Crystal record: BeCu2PbTe4 (Ama2)

This crystal was built from BeCu2SnTe4 (I-4; itself a constructed crystal) by replacing Sn by Pb, then rearranging the Be and Cu atoms into a pattern of space group Ama2.

Method
The geometry is from PBEsol (VASP, 500 eV cutoff) under symmetry constraints. Single-point runs followed with the hybrid HSE06 (VASP). Values from the machine-learned potential SevenNet-0 follow a separate relaxation.

Computing times, on virtual CPUs of a shared AMD EPYC server
Method | k-points | One run
PBEsol (VASP) | 5×5×4 | 3.1 min on 8 CPUs
r2SCAN (VASP) | 5×5×4 | 7 min on 8 CPUs
HSE06 (VASP) | 6×6×4 | 93 min on 16 CPUs
SevenNet-0 | n/a | under 1 s on 1 CPU
One run is the wall time to compute the 16-atom cell from scratch, at fixed geometry with those k-points, plus any analysis of its bands, orbitals and charges, which differs between methods. HSE06 (VASP) takes its exact exchange from every second k-point along each axis.

HSE06 tends to make a metal's bands too wide and its moments too large, so a GGA is often nearer to measurement. The density of states is a broadened average over interpolated bands, and can be 20% or more from the value at the Fermi level itself.

Structure
The crystal is orthorhombic (Ama2). Its primitive cell in fractional coordinates:
a, b, c = 7.432, 7.432, 8.43 Å; α, β, γ = 90°, 90°, 69.61°
Be 0.4997 0.4997 0
Be 0.4997 0.4997 0.5
Cu 0.9985 0.9985 0.5
Cu 0.9985 0.9985 0
Cu 0.0034 0.4991 0.25
Cu 0.4991 0.0034 0.75
Pb 0.4828 0.0143 0.25
Pb 0.0143 0.4828 0.75
Te 0.1486 0.6353 0.029
Te 0.6353 0.1486 0.529
Te 0.0683 0.1454 0.25
Te 0.5858 0.6367 0.75
Te 0.1486 0.6353 0.471
Te 0.6353 0.1486 0.971
Te 0.6367 0.5858 0.25
Te 0.1454 0.0683 0.75

Stability
At 0 K, SevenNet-0 finds no imaginary vibration at the zone centre. In PBEsol another ordering, of space group Fmm2, lies 12 meV/atom lower.

Properties
Property | PBEsol | HSE06 | SevenNet-0
Formation energy (eV/atom) | −0.094 | n/a | −0.195
Volume per atom (Å³) | 27.28 | n/a | 28.84
Bulk modulus (GPa) | n/a | n/a | 45
Density of states within 0.4 eV of E_F (states/eV per atom) | 0.39 | 0.23 | n/a

It has no band gap in PBEsol, and the states at the Fermi level are mainly Te p and Cu d. It has none in HSE06 either.